Relaxed structures from a DFT study of CF2 adsorbed on hydroxylated hexagonal La2O3(0001), with 10.0 OH per nm²

They can include metastable forms and reference structures, such as a clean host or a free molecule. Learned potentials proposed many of the starting structures, and made any amorphous part.

A slab (CF2H12La36O60), relaxed in r2SCAN+rVV10 with the first 45 atoms held:
111
Lattice="11.7859 0 0 -5.893 10.2069 0 0 0 29" pbc="T T F"
O 1.963 1.134 5
O 5.891 1.134 5
O 9.82 1.134 5
O -0.001 4.536 5
O 3.927 4.536 5
O 7.856 4.536 5
O -1.966 7.938 5
O 1.963 7.938 5
O 5.891 7.938 5
La -0.001 2.267 5.603
La 3.928 2.267 5.603
La 7.856 2.267 5.603
La -1.965 5.67 5.603
La 1.963 5.67 5.603
La 5.892 5.67 5.603
La -3.93 9.072 5.603
La -0.001 9.072 5.603
La 3.928 9.072 5.603
O 3.926 0 7.106
O 7.855 0 7.106
O 11.784 0 7.106
O 1.962 3.402 7.106
O 5.891 3.402 7.106
O 9.82 3.402 7.106
O -0.002 6.805 7.106
O 3.926 6.805 7.106
O 7.855 6.805 7.106
La 1.96 1.131 8.585
La 5.888 1.131 8.585
La 9.817 1.131 8.585
La -0.005 4.533 8.585
La 3.924 4.533 8.585
La 7.853 4.533 8.585
La -1.969 7.936 8.585
La 1.96 7.936 8.585
La 5.888 7.936 8.585
O -0.004 2.265 9.241
O 3.924 2.265 9.241
O 7.853 2.265 9.241
O -1.968 5.668 9.241
O 1.96 5.668 9.241
O 5.889 5.668 9.241
O -3.933 9.07 9.241
O -0.004 9.07 9.241
O 3.924 9.07 9.241
O 5.866 1.033 11.016
O 1.901 1.168 11.042
O 9.888 1.18 11.025
O 5.896 7.939 10.951
O 3.952 4.577 11.103
O 7.757 4.56 11.075
O -1.891 7.886 11.114
O 1.939 7.906 11.155
O 0.014 4.556 11.267
La 3.903 2.227 11.685
La 7.844 2.21 11.673
La -2.069 5.627 11.717
La 5.874 5.784 11.723
La -3.942 9.072 11.729
La 0.002 9.071 11.708
La 4.004 9.121 11.72
La -0.009 2.24 11.794
La 2.035 5.645 11.79
O 5.846 2.748 13.214
O -5.676 9.889 13.207
O 2.455 3.234 13.342
O 9.209 3.259 13.284
O -4.038 7.101 13.27
O 4.058 7.33 13.312
O 3.66 0.132 13.409
O 8.167 0.206 13.365
H 5.835 3.63 13.67
O -1.628 5.875 14.021
O 0.073 8.645 14.124
O 5.791 5.179 14.19
O 1.713 5.88 14.248
O -0.11 2.331 14.358
La 1.895 1.232 14.664
La 8.033 4.747 14.722
La 5.951 7.796 14.738
La 5.86 0.799 14.823
La 2.256 8.116 14.846
La 9.569 1.441 14.866
La 3.642 4.589 14.931
La -2.013 7.959 14.959
La -0.048 4.572 15.09
O 4.057 2.199 15.746
O 7.275 2.661 15.692
O 4.559 9.528 15.759
O -4.006 9.373 15.885
O 7.821 0.056 16.221
F -2.012 3.566 16.207
O 7.832 6.646 16.232
O 3.981 6.686 16.198
O 1.808 3.684 16.462
H 7.505 2.466 16.607
F -0.899 6.323 16.591
H 4.188 9.391 16.637
O -0.978 9.564 16.605
H 3.866 2.229 16.688
H -4.095 8.927 16.732
H 8.068 6.41 17.137
H 3.834 6.799 17.141
H 0.369 8.565 17.115
H 1.731 10.063 17.139
H 0.452 7.074 17.189
O 1.052 7.85 17.204
H -1.587 9.895 17.27
H 1.763 3.619 17.419
C -2.345 5.173 18.651
O -1.448 4.666 19.106

A slab (H12La36O60), relaxed in r2SCAN+rVV10 with the first 45 atoms held:
108
Lattice="11.7859 0 0 -5.893 10.2069 0 0 0 29" pbc="T T F"
O 1.963 1.134 5
O 5.891 1.134 5
O 9.82 1.134 5
O -0.001 4.536 5
O 3.927 4.536 5
O 7.856 4.536 5
O -1.966 7.938 5
O 1.963 7.938 5
O 5.891 7.938 5
La -0.001 2.267 5.603
La 3.928 2.267 5.603
La 7.856 2.267 5.603
La -1.965 5.67 5.603
La 1.963 5.67 5.603
La 5.892 5.67 5.603
La -3.93 9.072 5.603
La -0.001 9.072 5.603
La 3.928 9.072 5.603
O 3.926 0 7.106
O 7.855 0 7.106
O 11.784 0 7.106
O 1.962 3.402 7.106
O 5.891 3.402 7.106
O 9.82 3.402 7.106
O -0.002 6.805 7.106
O 3.926 6.805 7.106
O 7.855 6.805 7.106
La 1.96 1.131 8.585
La 5.888 1.131 8.585
La 9.817 1.131 8.585
La -0.005 4.533 8.585
La 3.924 4.533 8.585
La 7.853 4.533 8.585
La -1.969 7.936 8.585
La 1.96 7.936 8.585
La 5.888 7.936 8.585
O -0.004 2.265 9.241
O 3.924 2.265 9.241
O 7.853 2.265 9.241
O -1.968 5.668 9.241
O 1.96 5.668 9.241
O 5.889 5.668 9.241
O -3.933 9.07 9.241
O -0.004 9.07 9.241
O 3.924 9.07 9.241
O 5.88 1.046 11.013
O 1.894 1.163 11.042
O 9.885 1.178 11.044
O 5.88 7.934 10.962
O 3.972 4.573 11.098
O 7.775 4.572 11.079
O -1.909 7.878 11.117
O 1.945 7.904 11.134
O 0.004 4.565 11.271
La 3.909 2.218 11.672
La 7.849 2.223 11.684
La -2.068 5.633 11.747
La 5.886 5.783 11.738
La -3.961 9.073 11.737
La 0.001 9.069 11.665
La -0.007 2.247 11.791
La 2.05 5.643 11.767
La 3.99 9.112 11.751
O 5.84 2.78 13.209
O 6.069 9.864 13.24
O 2.497 3.195 13.328
O 9.176 3.265 13.339
O -4.036 7.123 13.281
O 4.031 7.329 13.342
O 3.659 0.114 13.394
O 8.128 0.258 13.411
H 5.867 3.655 13.674
O 0.063 8.64 14.008
O -1.65 5.865 14.114
O 5.822 5.192 14.233
O 1.766 5.798 14.174
O -0.117 2.351 14.31
La 5.88 0.774 14.744
La 1.91 1.281 14.673
La 8.057 4.74 14.798
La 5.919 7.82 14.762
La 9.6 1.429 14.873
La 3.686 4.532 14.917
La -2.024 8.022 14.889
La 2.124 7.989 14.906
La -0.003 4.608 15.129
O 4.123 2.215 15.743
O 7.357 2.539 15.705
O -4.134 9.376 15.845
O 4.371 9.45 15.765
O 3.895 6.603 16.26
O 7.931 6.613 16.288
O 0.031 6.917 16.317
O 1.773 3.535 16.393
O -1.92 3.615 16.371
O 1.719 9.986 16.388
O -1.304 9.762 16.531
H 4.098 1.748 16.589
H 7.478 2.356 16.642
H 3.918 9.374 16.612
H -3.728 9.332 16.717
H -0.624 9.243 16.977
H 3.928 6.679 17.216
H -3.872 6.842 17.219
H 2.103 3.286 17.259
H 9.65 3.68 17.304
H 0.046 6.925 17.278
H 1.36 10.049 17.277
